Relaxed structures: I-42m Cu2CdSnS4(001) on Fd-3m Si(110)

2 cells of Cu2CdSnS4(001) on 3 of Si(110), with [010] along [001]; the film is strained by +3.6% and −2.3% in the plane and −0.9% along its normal. The learned potential PET-MAD placed the film on the substrate, for up to three pairs of terminations. DFT then relaxed up to 6 Å on each side of the interface, with the rest of the substrate held and the rest of the film rigid, and the same atoms of each slab alone.

The interface (10 Cd, 20 Cu, 6 H, 40 S, 72 Si and 10 Sn atoms), relaxed in r2SCAN+rVV10:
158
Lattice="0 5.431 0 -11.5209 0 0 0 0 64" pbc="T T F"
H -11.513 2.223 7.479
H -7.673 2.223 7.479
H -3.832 2.223 7.479
H -9.589 4.58 7.479
H -5.749 4.58 7.479
H -1.909 4.58 7.479
Si -9.593 0.02 8.695
Si -5.753 0.02 8.695
Si -1.913 0.02 8.695
Si -11.513 1.355 8.696
Si -7.672 1.355 8.696
Si -3.832 1.355 8.696
Si -11.515 2.723 10.595
Si -7.675 2.723 10.595
Si -3.834 2.723 10.595
Si -9.594 4.077 10.594
Si -5.754 4.077 10.594
Si -1.914 4.077 10.594
Si -9.599 0.004 12.509
Si -5.758 0.004 12.509
Si -1.918 0.004 12.509
Si -11.517 1.359 12.508
Si -7.677 1.359 12.508
Si -3.836 1.359 12.508
Si -7.681 2.716 14.422
Si -3.84 2.716 14.422
Si 0 2.716 14.422
Si -9.601 4.073 14.422
Si -5.76 4.073 14.422
Si -1.92 4.073 14.422
Si -9.601 0 16.342
Si -5.76 0 16.342
Si -1.92 0 16.342
Si -7.681 1.358 16.342
Si -3.84 1.358 16.342
Si 0 1.358 16.342
Si -7.681 2.716 18.262
Si -3.84 2.716 18.262
Si 0 2.716 18.262
Si -9.601 4.073 18.262
Si -5.76 4.073 18.262
Si -1.92 4.073 18.262
Si -9.601 0 20.183
Si -5.76 0 20.183
Si -1.92 0 20.183
Si -7.681 1.358 20.183
Si -3.84 1.358 20.183
Si 0 1.358 20.183
Si -7.681 2.716 22.103
Si -3.84 2.716 22.103
Si 0 2.716 22.103
Si -9.601 4.073 22.103
Si -5.76 4.073 22.103
Si -1.92 4.073 22.103
Si -9.601 0 24.023
Si -5.76 0 24.023
Si -1.92 0 24.023
Si -7.681 1.358 24.023
Si -3.84 1.358 24.023
Si 0 1.358 24.023
Si -11.487 2.723 25.917
Si -3.872 2.735 25.914
Si -1.914 4.028 25.9
Si -7.681 2.702 25.955
Si -9.582 4.093 25.986
Si -5.784 4.109 26.013
Si -1.9 0.002 27.761
Si -3.818 1.334 27.774
Si -11.517 1.355 27.804
Si -7.721 1.39 27.913
Si -5.766 0.024 28.018
Si -9.623 5.4 27.979
Si -3.685 2.735 29.635
Si -1.813 4.093 29.654
Si -0.112 2.516 29.819
Si -7.748 2.737 29.865
Si -5.693 3.91 29.939
Si -9.814 3.966 29.921
Cu -1.036 0.593 30.839
Cu -5.396 0.585 31.088
S -3.21 1.233 31.138
S -7.557 1.039 31.153
S -10.694 5.01 31.717
S -5.162 4.031 32.156
Sn -0.953 3.271 33.142
Cd -9.2 0.995 33.365
Cd -3.94 0.566 33.718
Sn -7.062 3.124 33.698
S -10.713 2.464 34.782
S -1.877 5.064 34.767
S -4.968 2.451 34.97
S -7.744 5.139 34.98
Cu -0.561 1.087 36.02
Cu -9.271 3.764 36.032
Cu -3.404 3.834 35.985
Cu -6.335 1.053 36.162
S -7.874 2.341 37.257
S -2.113 2.341 37.257
S -10.635 5.142 37.257
S -4.875 5.142 37.257
Sn -9.253 1.025 38.772
Sn -3.493 1.025 38.772
Cd -6.374 3.741 38.756
Cd -0.613 3.741 38.756
S -10.643 2.349 40.273
S -4.883 2.349 40.273
S -7.864 5.133 40.275
S -2.104 5.133 40.275
Cu -6.374 1.026 41.435
Cu -0.614 1.026 41.435
Cu -9.254 3.741 41.476
Cu -3.494 3.741 41.476
S -7.755 2.426 42.637
S -1.994 2.426 42.637
S -10.754 5.056 42.636
S -4.993 5.056 42.636
Cd -9.254 1.025 44.136
Cd -3.494 1.025 44.136
Sn -6.373 3.74 44.152
Sn -0.613 3.74 44.152
S -10.744 2.417 45.655
S -4.984 2.417 45.655
S -7.763 5.064 45.653
S -2.003 5.064 45.653
Cu -9.255 3.742 46.815
Cu -3.494 3.742 46.815
Cu -6.374 1.025 46.856
Cu -0.614 1.025 46.856
S -7.874 2.341 48.016
S -2.113 2.341 48.016
S -10.635 5.142 48.017
S -4.875 5.142 48.017
Sn -9.254 1.025 49.532
Sn -3.493 1.025 49.532
Cd -6.374 3.741 49.516
Cd -0.613 3.741 49.516
S -10.643 2.349 51.033
S -4.883 2.349 51.033
S -7.864 5.133 51.035
S -2.104 5.133 51.035
Cu -6.37 1.021 52.19
Cu -0.61 1.021 52.19
Cu -9.25 3.735 52.243
Cu -3.489 3.735 52.243
S -7.755 2.417 53.378
S -1.994 2.417 53.378
S -10.743 5.062 53.377
S -4.982 5.062 53.377
Cd -9.251 1.024 54.931
Cd -3.49 1.024 54.931
Sn -6.37 3.741 54.892
Sn -0.609 3.741 54.892
S -10.656 2.554 56.422
S -4.895 2.554 56.422
S -7.834 4.935 56.423
S -2.074 4.935 56.423
Cu -6.371 1.036 56.52
Cu -0.611 1.036 56.52

The strained slab of I-42m Cu2CdSnS4(001) alone (10 Cd, 20 Cu, 40 S and 10 Sn atoms), relaxed in r2SCAN+rVV10:
80
Lattice="0 5.431 0 -11.5209 0 0 0 0 38.4" pbc="T T F"
Cu -6.373 0.99 6.799
Cu -0.613 0.99 6.799
S -7.847 2.514 6.903
S -2.086 2.514 6.904
S -10.658 4.897 6.903
S -4.898 4.897 6.903
Cd -9.25 0.988 8.419
Cd -3.49 0.988 8.419
Sn -6.37 3.704 8.441
Sn -0.61 3.704 8.441
S -10.745 2.384 9.953
S -4.984 2.384 9.953
S -7.755 5.023 9.953
S -1.995 5.023 9.953
Cu -9.249 3.702 11.101
Cu -3.489 3.702 11.101
Cu -6.369 0.987 11.151
Cu -0.609 0.987 11.151
S -7.869 2.302 12.308
S -2.108 2.302 12.308
S -10.63 5.103 12.308
S -4.87 5.103 12.308
Sn -9.248 0.986 13.824
Sn -3.488 0.986 13.824
Cd -6.369 3.702 13.807
Cd -0.609 3.702 13.807
S -10.639 2.31 15.325
S -4.878 2.31 15.325
S -7.859 5.094 15.326
S -2.099 5.094 15.326
Cu -6.369 0.988 16.487
Cu -0.609 0.988 16.487
Cu -9.249 3.702 16.527
Cu -3.489 3.702 16.527
S -7.75 2.388 17.688
S -1.99 2.388 17.688
S -10.749 5.018 17.688
S -4.988 5.018 17.688
Cd -9.249 0.987 19.187
Cd -3.489 0.987 19.187
Sn -6.368 3.702 19.204
Sn -0.608 3.702 19.204
S -10.739 2.379 20.706
S -4.979 2.379 20.706
S -7.758 5.026 20.705
S -1.998 5.026 20.705
Cu -6.369 0.987 21.907
Cu -0.609 0.987 21.907
Cu -9.25 3.703 21.867
Cu -3.489 3.703 21.867
S -7.869 2.302 23.068
S -2.108 2.302 23.068
S -10.63 5.103 23.068
S -4.87 5.103 23.068
Sn -9.249 0.986 24.583
Sn -3.488 0.986 24.583
Cd -6.369 3.702 24.567
Cd -0.609 3.702 24.567
S -10.639 2.31 26.084
S -4.878 2.31 26.084
S -7.859 5.094 26.086
S -2.099 5.094 26.086
Cu -6.365 0.983 27.242
Cu -0.605 0.983 27.242
Cu -9.245 3.696 27.295
Cu -3.484 3.696 27.295
S -7.75 2.379 28.429
S -1.99 2.379 28.429
S -10.738 5.023 28.428
S -4.977 5.023 28.428
Sn -6.365 3.703 29.943
Sn -0.604 3.703 29.943
Cd -9.246 0.986 29.983
Cd -3.486 0.986 29.983
S -10.651 2.516 31.473
S -4.89 2.516 31.473
S -7.829 4.897 31.474
S -2.069 4.897 31.474
Cu -6.366 0.998 31.572
Cu -0.606 0.998 31.572
